Relaxed structures: Fd-3m HfMo2(100) on P-3m1 Sb2Te(0001)

3 cells of HfMo2(100) on 5 of Sb2Te(0001), with [001] along [1-100]; the film is strained by −0.8% and −4.5% in the plane and +3.0% along its normal. The learned potential PET-MAD placed the film on the substrate, for up to three pairs of terminations. DFT then relaxed up to 6 Å on each side of the interface, with the rest of the substrate held and the rest of the film rigid, and the same atoms of each slab alone.

The interface (21 Hf, 42 Mo, 30 Sb and 15 Te atoms), relaxed in r2SCAN+rVV10:
108
Lattice="0 7.4751 0 -10.7893 -3.7375 0 0 0 43.2" pbc="T T F"
Te -6.473 -1.245 7.09
Te -8.631 2.493 7.09
Te -4.315 2.493 7.09
Te 0 2.493 7.09
Te -2.158 6.23 7.09
Sb -8.627 -2.487 8.769
Sb -10.785 1.25 8.769
Sb -6.469 1.25 8.769
Sb -2.153 1.25 8.769
Sb -4.311 4.988 8.769
Te -8.631 0.002 10.732
Te -4.315 0.002 10.732
Te 0.001 0.002 10.732
Te -6.473 3.739 10.732
Te -2.157 3.739 10.732
Sb -6.474 -1.246 12.651
Sb -8.632 2.492 12.651
Sb -4.316 2.492 12.651
Sb 0 2.492 12.651
Sb -2.158 6.229 12.651
Te -8.632 -2.492 14.342
Te -6.474 1.246 14.342
Te -2.158 1.246 14.342
Te -4.316 4.983 14.342
Te 0 4.983 14.342
Sb -8.632 0 16.893
Sb -4.316 0 16.893
Sb 0 0 16.893
Sb -6.474 3.737 16.893
Sb -2.158 3.737 16.893
Sb -10.779 -1.219 18.428
Sb -6.465 -1.245 18.416
Sb -8.652 2.514 18.425
Sb -4.312 2.496 18.435
Sb -2.158 6.23 18.408
Sb -7.266 0.634 21.035
Sb -3.925 4.61 21.075
Sb -8.765 -2.078 21.175
Sb -0.728 0.443 21.167
Sb -6.597 3.441 21.551
Sb -0.751 4.968 21.643
Sb -4.212 0.896 21.709
Sb -5.526 -1.454 23.239
Sb -9.146 2.268 23.239
Sb -1.859 2.303 23.259
Mo -8.235 -0.644 23.645
Mo -4.598 3.091 23.603
Mo -9.964 -2.393 23.747
Mo -6.353 1.36 23.664
Mo -2.769 5.075 23.686
Mo -1.163 6.893 23.768
Hf -3.729 0.402 24.821
Hf -7.306 4.119 24.782
Hf -0.121 4.14 24.827
Mo -8.197 1.305 25.73
Mo -4.608 5.047 25.715
Mo -6.464 -0.514 25.751
Mo -1.014 1.324 25.772
Mo -10.05 3.218 25.762
Mo -2.866 3.227 25.758
Hf -9.11 -1.471 26.662
Hf -5.532 2.265 26.666
Hf -1.944 5.998 26.684
Mo -4.629 -0.536 27.672
Mo -10.02 1.332 27.665
Mo -2.837 1.328 27.675
Mo -8.21 3.206 27.66
Mo -1.026 3.205 27.671
Mo -6.423 5.066 27.651
Hf -7.323 0.399 28.628
Hf -0.129 0.4 28.632
Hf -3.731 4.133 28.634
Mo -8.222 -2.404 29.608
Mo -10.02 -0.535 29.609
Mo -2.827 -0.535 29.609
Mo -4.625 1.333 29.608
Mo -6.423 3.202 29.609
Mo -1.029 5.071 29.608
Hf -5.524 -1.469 30.579
Hf -9.12 2.268 30.579
Hf -1.927 2.268 30.579
Mo -10.02 -2.402 31.53
Mo -8.221 -0.538 31.529
Mo -6.423 1.335 31.53
Mo -4.625 3.2 31.529
Mo -2.827 5.073 31.53
Mo -1.028 6.937 31.529
Hf -3.724 0.401 32.509
Hf -7.321 4.139 32.509
Hf -0.128 4.139 32.509
Mo -6.415 -0.528 33.441
Mo -8.224 1.326 33.438
Mo -1.031 1.326 33.438
Mo -10.012 3.21 33.441
Mo -2.819 3.21 33.441
Mo -4.628 5.064 33.438
Hf -9.12 -1.466 34.383
Hf -5.523 2.271 34.383
Hf -1.927 6.009 34.383
Mo -4.61 -0.506 35.386
Mo -10.035 1.305 35.382
Mo -2.842 1.305 35.382
Mo -8.206 3.232 35.386
Mo -1.014 3.232 35.386
Mo -6.439 5.042 35.382
Hf -7.326 0.4 36.137
Hf -0.133 0.4 36.137
Hf -3.73 4.138 36.137

The strained slab of Fd-3m HfMo2(100) alone (21 Hf and 42 Mo atoms), relaxed in r2SCAN+rVV10:
63
Lattice="0 7.4751 0 -10.7893 -3.7375 0 0 0 25.6" pbc="T T F"
Mo -9.971 -2.168 6.681
Mo -8.297 -0.743 6.675
Mo -6.375 1.57 6.681
Mo -4.701 2.994 6.675
Mo -2.778 5.307 6.681
Mo -1.104 6.732 6.675
Hf -3.74 0.414 7.579
Hf -7.336 4.151 7.579
Hf -0.144 4.151 7.579
Mo -6.425 -0.529 8.468
Mo -8.25 1.354 8.469
Mo -1.057 1.354 8.469
Mo -10.021 3.208 8.468
Mo -2.828 3.208 8.468
Mo -4.653 5.092 8.469
Hf -9.135 -1.456 9.488
Hf -5.539 2.281 9.488
Hf -1.942 6.019 9.488
Mo -4.645 -0.512 10.434
Mo -10.028 1.338 10.433
Mo -2.835 1.338 10.433
Mo -8.242 3.225 10.434
Mo -1.049 3.225 10.434
Mo -6.432 5.076 10.433
Hf -7.337 0.413 11.409
Hf -0.144 0.413 11.409
Hf -3.741 4.15 11.409
Mo -8.236 -2.391 12.381
Mo -10.034 -0.522 12.383
Mo -2.842 -0.522 12.383
Mo -4.64 1.347 12.381
Mo -6.438 3.216 12.383
Mo -1.043 5.084 12.381
Hf -5.538 -1.456 13.353
Hf -9.135 2.282 13.353
Hf -1.942 2.282 13.353
Mo -10.034 -2.389 14.304
Mo -8.236 -0.524 14.303
Mo -6.438 1.349 14.304
Mo -4.639 3.213 14.303
Mo -2.841 5.087 14.304
Mo -1.043 6.951 14.303
Hf -3.739 0.415 15.283
Hf -7.335 4.152 15.283
Hf -0.143 4.152 15.283
Mo -6.43 -0.514 16.215
Mo -8.239 1.34 16.212
Mo -1.046 1.34 16.212
Mo -10.026 3.224 16.215
Mo -2.833 3.224 16.215
Mo -4.642 5.077 16.212
Hf -9.134 -1.453 17.156
Hf -5.538 2.285 17.156
Hf -1.941 6.022 17.156
Mo -4.624 -0.492 18.159
Mo -10.05 1.318 18.156
Mo -2.857 1.318 18.156
Mo -8.221 3.245 18.159
Mo -1.028 3.245 18.159
Mo -6.453 5.056 18.156
Hf -7.341 0.414 18.91
Hf -0.148 0.414 18.91
Hf -3.744 4.152 18.91

The interface (21 Hf, 42 Mo, 30 Sb and 15 Te atoms), relaxed in r2SCAN+rVV10:
108
Lattice="0 7.4751 0 -10.7893 -3.7375 0 0 0 43.2" pbc="T T F"
Sb -10.785 -3.735 6.724
Sb -8.627 0.003 6.724
Sb -4.311 0.003 6.724
Sb -6.469 3.74 6.724
Sb -2.154 3.74 6.724
Sb -10.784 -1.238 8.24
Sb -6.468 -1.238 8.24
Sb -8.626 2.5 8.24
Sb -4.31 2.499 8.24
Sb -2.152 6.237 8.24
Sb -8.635 -2.494 10.542
Sb -6.477 1.243 10.542
Sb -2.162 1.243 10.542
Sb -4.319 4.981 10.542
Sb -0.004 4.981 10.542
Sb -8.632 0 12.056
Sb -4.316 0 12.056
Sb 0 0 12.056
Sb -6.474 3.737 12.056
Sb -2.158 3.737 12.056
Te -6.474 -1.246 14.606
Te -8.632 2.492 14.606
Te -4.316 2.492 14.606
Te 0 2.492 14.606
Te -2.158 6.229 14.606
Sb -8.632 -2.492 16.297
Sb -6.474 1.246 16.297
Sb -2.158 1.246 16.297
Sb -4.316 4.983 16.297
Sb 0 4.983 16.297
Te -0.043 0.052 18.115
Te -2.131 3.76 18.053
Te -8.644 -0.047 18.294
Te -4.311 -0.023 18.299
Te -6.501 3.724 18.251
Sb -6.444 -1.155 19.783
Sb -8.878 2.684 20.174
Sb -1.513 1.777 20.358
Sb -0.868 6.515 21.512
Sb -9.652 -2.294 21.591
Te -2.986 4.278 21.644
Te -6.548 1.276 21.672
Te -9.918 0.886 23.649
Te -2.851 1.014 23.63
Te -6.387 4.774 23.612
Mo -0.024 0.147 24.117
Mo -1.872 5.605 24.097
Mo -7.136 0.205 24.235
Mo -5.559 1.887 24.209
Mo -9.14 -1.892 24.275
Mo -3.573 3.902 24.281
Hf -4.556 -0.87 25.244
Hf -8.186 2.866 25.245
Hf -0.978 2.845 25.265
Mo -7.272 -1.793 26.211
Mo -9.024 0.032 26.214
Mo -1.833 0.051 26.163
Mo -3.691 1.962 26.214
Mo -5.454 3.795 26.206
Mo -0.104 5.675 26.155
Hf -9.969 -2.761 27.128
Hf -6.363 1 27.119
Hf -2.758 4.747 27.124
Mo -5.46 -1.798 28.12
Mo -3.661 0.059 28.11
Mo -9.067 1.928 28.106
Mo -1.865 1.933 28.113
Mo -7.268 3.788 28.118
Mo -0.076 3.79 28.108
Hf -8.162 -0.873 29.083
Hf -4.562 2.867 29.083
Hf -0.966 6.6 29.077
Mo -5.463 0.061 30.055
Mo -7.261 1.93 30.056
Mo -0.068 1.93 30.056
Mo -9.059 3.799 30.055
Mo -1.867 3.799 30.055
Mo -3.665 5.668 30.056
Hf -9.958 0.996 31.026
Hf -2.765 0.996 31.026
Hf -6.361 4.734 31.026
Mo -9.059 -1.81 31.977
Mo -7.261 0.063 31.977
Mo -0.068 0.063 31.977
Mo -5.462 1.928 31.977
Mo -3.664 3.801 31.977
Mo -1.866 5.665 31.977
Hf -4.562 -0.871 32.957
Hf -8.159 2.867 32.957
Hf -0.966 2.867 32.957
Mo -7.253 -1.8 33.888
Mo -9.062 0.054 33.886
Mo -1.869 0.054 33.886
Mo -3.656 1.938 33.888
Mo -5.465 3.792 33.886
Mo -0.06 5.676 33.888
Hf -9.957 -2.738 34.83
Hf -6.361 0.999 34.83
Hf -2.764 4.737 34.83
Mo -5.447 -1.778 35.833
Mo -3.68 0.033 35.829
Mo -9.044 1.96 35.833
Mo -1.851 1.96 35.833
Mo -7.277 3.77 35.829
Mo -0.084 3.77 35.829
Hf -8.164 -0.872 36.584
Hf -4.567 2.866 36.584
Hf -0.971 6.603 36.584

The interface (21 Hf, 42 Mo, 30 Sb and 15 Te atoms), relaxed in r2SCAN+rVV10:
108
Lattice="0 7.4751 0 -10.7893 -3.7375 0 0 0 43.2" pbc="T T F"
Te -6.473 -1.245 7.015
Te -8.631 2.493 7.015
Te -4.315 2.493 7.015
Te 0 2.493 7.015
Te -2.158 6.23 7.015
Sb -8.627 -2.487 8.694
Sb -10.785 1.25 8.694
Sb -6.469 1.25 8.694
Sb -2.153 1.25 8.694
Sb -4.311 4.988 8.694
Te -8.631 0.002 10.657
Te -4.315 0.002 10.657
Te 0.001 0.002 10.657
Te -6.473 3.739 10.657
Te -2.157 3.739 10.657
Sb -6.474 -1.246 12.576
Sb -8.632 2.492 12.576
Sb -4.316 2.492 12.576
Sb 0 2.492 12.576
Sb -2.158 6.229 12.576
Te -8.632 -2.492 14.267
Te -6.474 1.246 14.267
Te -2.158 1.246 14.267
Te -4.316 4.983 14.267
Te 0 4.983 14.267
Sb -8.632 0 16.818
Sb -4.316 0 16.818
Sb 0 0 16.818
Sb -6.474 3.737 16.818
Sb -2.158 3.737 16.818
Sb -6.471 -1.239 18.267
Sb -8.618 2.455 18.402
Sb -4.281 2.542 18.437
Sb -0.051 2.474 18.41
Sb -2.174 6.272 18.384
Sb -2.183 1.179 20.244
Sb -4.644 4.954 20.345
Sb -6.792 1.12 20.717
Sb -10.769 1.227 20.699
Sb -7.68 -1.462 21.395
Sb -10.132 3.6 22.303
Sb -2.96 3.611 22.421
Mo -8.983 0.832 22.713
Mo -1.899 1.001 22.863
Mo -5.541 4.729 22.924
Sb -3.838 -0.683 22.989
Sb -7.111 2.735 23.086
Sb -10.788 -0.899 23.166
Hf -1.121 5.548 23.999
Hf -8.222 -1.993 24.173
Hf -4.607 1.862 24.207
Mo -9.198 2.635 24.936
Mo -5.615 -0.999 25.024
Mo -7.403 0.803 24.98
Mo -0.22 0.809 24.994
Mo -3.817 4.674 24.985
Mo -1.994 2.72 25.058
Hf -10.102 -0.104 26.004
Hf -2.897 -0.077 26.007
Hf -6.505 3.638 26.038
Mo -0.203 6.42 26.933
Mo -9.214 -2.937 26.956
Mo -7.426 -1.051 26.98
Mo -5.619 0.84 26.97
Mo -3.808 2.724 26.987
Mo -2.024 4.587 26.95
Hf -8.322 1.76 27.91
Hf -1.115 1.758 27.912
Hf -4.726 5.516 27.918
Mo -9.223 -1.046 28.887
Mo -3.821 0.819 28.9
Mo -5.624 2.689 28.888
Mo -7.425 4.548 28.901
Mo -0.231 4.553 28.884
Mo -2.028 6.427 28.873
Hf -6.522 -0.118 29.864
Hf -10.119 3.62 29.864
Hf -2.926 3.62 29.864
Mo -3.827 -1.051 30.834
Mo -9.221 0.817 30.835
Mo -2.029 0.817 30.835
Mo -7.423 2.686 30.834
Mo -0.23 2.686 30.834
Mo -5.625 4.555 30.835
Hf -8.314 -1.998 31.788
Hf -4.718 1.739 31.788
Hf -1.121 5.476 31.788
Mo -7.411 0.814 32.733
Mo -0.218 0.814 32.733
Mo -3.814 4.552 32.733
Mo -5.626 -1.048 32.779
Mo -9.223 2.69 32.779
Mo -2.03 2.69 32.779
Hf -10.103 -0.14 33.699
Hf -2.91 -0.14 33.699
Hf -6.507 3.598 33.699
Mo -9.21 -2.929 34.734
Mo -7.43 -1.06 34.699
Mo -5.614 0.808 34.734
Mo -3.834 2.677 34.699
Mo -2.018 4.546 34.734
Mo -0.237 6.415 34.699
Hf -8.311 1.713 35.488
Hf -1.118 1.713 35.488
Hf -4.715 5.451 35.488
Mo -9.248 -1.05 36.268
Mo -5.652 2.688 36.268
Mo -2.055 6.425 36.268

The strained slab of Fd-3m HfMo2(100) alone (21 Hf and 42 Mo atoms), relaxed in r2SCAN+rVV10:
63
Lattice="0 7.4751 0 -10.7893 -3.7375 0 0 0 25.92" pbc="T T F"
Mo -9.259 0.837 6.494
Mo -2.075 0.834 6.496
Mo -5.662 4.577 6.495
Hf -8.338 -1.929 7.289
Hf -4.745 1.81 7.289
Hf -1.148 5.546 7.287
Mo -5.655 -1.056 8.063
Mo -7.451 0.837 8.098
Mo -0.255 0.836 8.098
Mo -9.256 2.678 8.062
Mo -2.063 2.674 8.061
Mo -3.857 4.575 8.098
Hf -10.119 -0.068 9.107
Hf -2.927 -0.07 9.108
Hf -6.525 3.67 9.11
Mo -9.236 -2.882 10.005
Mo -5.639 0.856 10.005
Mo -2.041 4.593 10.001
Mo -7.415 -1.011 10.088
Mo -3.819 2.727 10.087
Mo -0.223 6.463 10.088
Hf -8.327 1.793 11.022
Hf -1.134 1.793 11.021
Hf -4.731 5.531 11.022
Mo -9.235 -1.018 11.987
Mo -3.845 0.848 11.987
Mo -5.638 2.721 11.987
Mo -7.441 4.586 11.988
Mo -0.247 4.585 11.988
Mo -2.042 6.457 11.986
Hf -6.533 -0.091 12.965
Hf -10.129 3.647 12.965
Hf -2.936 3.647 12.965
Mo -3.837 -1.024 13.934
Mo -9.232 0.844 13.936
Mo -2.039 0.844 13.936
Mo -7.434 2.713 13.934
Mo -0.241 2.713 13.934
Mo -5.635 4.582 13.936
Hf -8.325 -1.971 14.888
Hf -4.728 1.766 14.888
Hf -1.132 5.504 14.888
Mo -7.421 0.841 15.834
Mo -0.228 0.841 15.834
Mo -3.825 4.579 15.834
Mo -5.636 -1.02 15.879
Mo -9.233 2.717 15.879
Mo -2.04 2.717 15.879
Hf -10.114 -0.112 16.799
Hf -2.921 -0.112 16.799
Hf -6.517 3.625 16.799
Mo -9.221 -2.902 17.834
Mo -7.44 -1.033 17.799
Mo -5.624 0.835 17.834
Mo -3.844 2.704 17.799
Mo -2.028 4.573 17.834
Mo -0.247 6.442 17.799
Hf -8.322 1.74 18.589
Hf -1.129 1.74 18.589
Hf -4.725 5.478 18.589
Mo -9.259 -1.023 19.369
Mo -5.662 2.715 19.369
Mo -2.066 6.452 19.369
